Relaxed structures from a DFT study of SiMe2(NMe2)2 adsorbed on amorphous Al2O3 with 7.2 OH per nm²

They can include metastable forms and reference structures, such as a clean host or a free molecule. Learned potentials proposed many of the starting structures, and made any amorphous part.

A slab (Al36C6H32N2O61Si), relaxed in r2SCAN+rVV10 with the first 52 atoms held:
138
Lattice="10.3634 0 0 -0.0736 10.699 0 0 0 33" pbc="T T F"
H 0.559 4.656 5
H 9.607 0.713 5.199
H 5.632 10.403 5.731
O 0.467 5.129 5.829
O 9.748 10.666 5.761
H 9.216 6.821 6.071
O 5.081 10.394 6.52
H 5.85 3.325 6.611
H 1.074 0.032 6.696
O 8.667 6.339 6.703
O 9.895 2.857 6.856
O 7.309 9.059 6.923
O 7.394 1.112 7.008
O 5.21 2.731 7.013
O 2.407 3.369 7.13
Al 9.449 4.684 7.081
Al 1.776 5.05 7.104
O 2.843 6.349 7.106
Al 8.641 10.293 7.097
O 1.708 0.529 7.281
Al 1.059 2.227 7.485
Al 5.694 1.061 7.626
O 7.882 4.029 7.639
O 9.609 8.793 7.656
Al 5.698 9.097 7.78
Al 8.473 2.212 7.85
Al 8.071 7.673 7.858
O 3.776 9.044 8.201
Al 3.864 3.176 8.336
O 0.419 4.942 8.326
O 9.387 0.712 8.424
Al 3.141 7.388 8.432
O 4.031 1.361 8.509
O 6.329 7.542 8.528
Al 2.936 10.63 8.5
O 5.972 10.427 8.972
Al 6.879 4.149 9.114
O 0.801 2.328 9.245
O 5.134 4.168 9.174
Al 10.305 8.272 9.16
O 1.593 7.613 9.329
O 9.011 7.104 9.36
O 7.605 2.534 9.503
O 2.728 4.054 9.619
Al 0.226 0.58 9.739
O 4.096 6.629 9.674
Al 0.954 4.024 9.782
O 1.936 10.629 9.955
O 7.274 5.504 10.122
Al 5.875 6.843 10.183
O 9.971 9.604 10.252
Al 4.009 4.947 10.604
Al 5.901 10.122 10.648
Al 8.89 5.94 10.708
O 10.032 4.529 10.941
Al 8.029 1.829 11.089
Al 1.988 7.263 11.073
O 9.747 1.325 11.21
O 6.37 8.444 11.216
O 4.392 10.534 11.499
O 6.88 0.584 11.585
O 2.467 5.64 11.552
O 5.237 5.971 11.624
O 0.268 7.418 11.64
Al 2.556 10.387 11.681
O 4.54 3.561 11.757
Al 10.096 9.114 11.898
O 2.744 8.527 12.051
O 7.699 3.139 12.22
O 2.3 1.43 12.319
O 8.592 5.954 12.499
O 0.89 10.214 12.526
Al 0.404 1.194 12.701
Al 3.498 2.59 12.803
Al 6.038 3.339 12.788
Al 9.521 4.367 12.804
Al 7.06 8.445 12.905
Al 5.349 0.227 13.039
O 8.809 8.62 12.96
Al 2.228 5.341 13.285
Al 5.13 6.122 13.325
O 0.226 2.912 13.355
Al 9.914 6.99 13.403
O 5.072 1.909 13.492
O 0.511 5.475 13.518
H 1.152 3.267 13.64
O 2.614 3.728 13.777
O 3.47 6.552 13.85
O 6.613 9.969 13.787
O 9.443 0.872 13.925
O 6.453 7.131 13.908
Al 2.836 8.315 13.916
O 3.878 9.978 13.905
O 5.988 4.679 13.955
O 0.968 8.016 14.137
O 8.628 4.156 14.428
Al 7.524 5.593 14.54
Al 8.023 10.685 14.627
Al 9.19 2.496 14.823
O 8.9 6.806 14.943
H 0.72 8.502 14.93
H 3.859 10.092 14.868
O 7.618 1.608 15.275
H 8.666 7.689 15.29
H 3.842 4.389 15.568
O 3.027 8.587 15.683
O 8.483 9.496 15.828
H 6.953 2.055 15.858
H 4.281 2.251 15.993
O 10.102 2.467 16.302
H 2.653 7.936 16.276
H 0.515 3.024 16.364
H 3.885 5.933 16.41
C 4.017 4.857 16.535
H 5.685 7.227 16.48
H 9.108 9.807 16.488
H 5.178 0.87 16.634
N 6.982 5.524 16.611
H 7.381 7.622 16.712
C 4.834 1.887 16.856
H 9.032 5.882 16.996
C 6.596 6.923 16.993
N 6.005 2.74 17.123
H 8.584 4.187 17.079
H 3.239 4.506 17.22
Si 5.655 4.459 17.284
C 8.256 5.196 17.327
H 4.159 1.822 17.72
H 7.145 1.145 17.886
H 6.454 7.004 18.074
C 6.808 2.137 18.2
H 7.696 2.73 18.404
H 8.128 5.296 18.409
H 6.231 2.025 19.126
C 5.508 4.809 19.122
H 5.05 5.78 19.314
H 4.83 4.054 19.531
H 6.434 4.75 19.694

A slab (Al36C6H32N2O61Si), relaxed in r2SCAN+rVV10 with the first 52 atoms held:
138
Lattice="10.3634 0 0 -0.0736 10.699 0 0 0 33" pbc="T T F"
H 0.559 4.656 5
H 9.607 0.713 5.199
H 5.632 10.403 5.731
O 0.467 5.129 5.829
O 9.748 10.666 5.761
H 9.216 6.821 6.071
O 5.081 10.394 6.52
H 5.85 3.325 6.611
H 1.074 0.032 6.696
O 8.667 6.339 6.703
O 9.895 2.857 6.856
O 7.309 9.059 6.923
O 7.394 1.112 7.008
O 5.21 2.731 7.013
O 2.407 3.369 7.13
Al 9.449 4.684 7.081
Al 1.776 5.05 7.104
O 2.843 6.349 7.106
Al 8.641 10.293 7.097
O 1.708 0.529 7.281
Al 1.059 2.227 7.485
Al 5.694 1.061 7.626
O 7.882 4.029 7.639
O 9.609 8.793 7.656
Al 5.698 9.097 7.78
Al 8.473 2.212 7.85
Al 8.071 7.673 7.858
O 3.776 9.044 8.201
Al 3.864 3.176 8.336
O 0.419 4.942 8.326
O 9.387 0.712 8.424
Al 3.141 7.388 8.432
O 4.031 1.361 8.509
O 6.329 7.542 8.528
Al 2.936 10.63 8.5
O 5.972 10.427 8.972
Al 6.879 4.149 9.114
O 0.801 2.328 9.245
O 5.134 4.168 9.174
Al 10.305 8.272 9.16
O 1.593 7.613 9.329
O 9.011 7.104 9.36
O 7.605 2.534 9.503
O 2.728 4.054 9.619
Al 0.226 0.58 9.739
O 4.096 6.629 9.674
Al 0.954 4.024 9.782
O 1.936 10.629 9.955
O 7.274 5.504 10.122
Al 5.875 6.843 10.183
O 9.971 9.604 10.252
Al 4.009 4.947 10.604
Al 5.884 10.122 10.643
Al 8.891 5.932 10.7
O 10.055 4.55 10.95
Al 8.014 1.815 11.088
Al 1.991 7.269 11.083
O 9.74 1.323 11.211
O 6.371 8.45 11.196
O 4.387 10.534 11.504
O 6.886 0.553 11.579
O 2.481 5.653 11.571
O 5.235 5.972 11.621
O 0.274 7.424 11.666
Al 2.549 10.398 11.688
O 4.519 3.564 11.76
Al 10.093 9.125 11.896
O 2.734 8.536 12.065
O 7.633 3.123 12.177
O 2.312 1.421 12.327
O 8.615 5.924 12.511
O 0.874 10.226 12.538
Al 0.39 1.207 12.717
Al 3.495 2.588 12.822
Al 6.013 3.33 12.777
Al 9.676 4.354 12.81
Al 7.067 8.51 12.877
Al 5.347 0.234 13.045
O 8.817 8.605 12.955
O 0.319 2.921 13.307
Al 2.27 5.356 13.313
Al 5.132 6.143 13.324
O 5.069 1.912 13.497
O 0.55 5.51 13.538
Al 9.962 7.037 13.454
H 1.249 3.25 13.631
O 2.643 3.744 13.794
O 6.492 7.145 13.811
O 6.621 9.993 13.794
O 9.396 0.937 13.936
O 6.046 4.713 13.912
O 3.498 6.57 13.884
Al 2.85 8.335 13.932
O 3.897 9.971 13.914
Al 7.646 5.627 14.093
O 0.992 8.038 14.18
O 8.656 4.133 14.339
Al 8.025 10.688 14.674
Al 9.109 2.505 14.907
O 8.861 6.741 14.944
H 3.929 10.023 14.885
H 0.881 8.278 15.108
H 8.566 7.589 15.333
O 7.593 1.563 15.411
O 3.002 8.595 15.706
H 4.517 3.524 15.833
O 8.465 9.43 15.8
H 6.979 1.681 16.207
O 10.128 2.523 16.298
H 6.754 4.309 16.348
H 3.149 7.83 16.261
H 4.412 0.791 16.413
H 0.384 3.243 16.409
H 9.117 9.654 16.467
H 5.655 10.311 16.615
H 3.198 2.776 16.721
C 4.043 3.462 16.815
H 3.635 4.45 17.044
C 5.144 0.393 17.117
H 8.242 4.228 17.301
C 7.217 4.624 17.287
H 7.282 5.721 17.288
N 6.027 1.471 17.575
H 4.525 10.609 17.939
H 7.636 0.175 17.969
Si 5.23 2.951 18.149
N 6.427 4.148 18.407
C 7.058 0.951 18.479
H 7.742 1.754 18.759
H 6.631 0.509 19.389
H 3.544 1.88 19.58
C 6.986 4.527 19.685
C 4.341 2.607 19.753
H 8.004 4.132 19.823
H 7.049 5.62 19.771
H 3.875 3.511 20.152
H 4.996 2.199 20.526
H 6.367 4.163 20.503
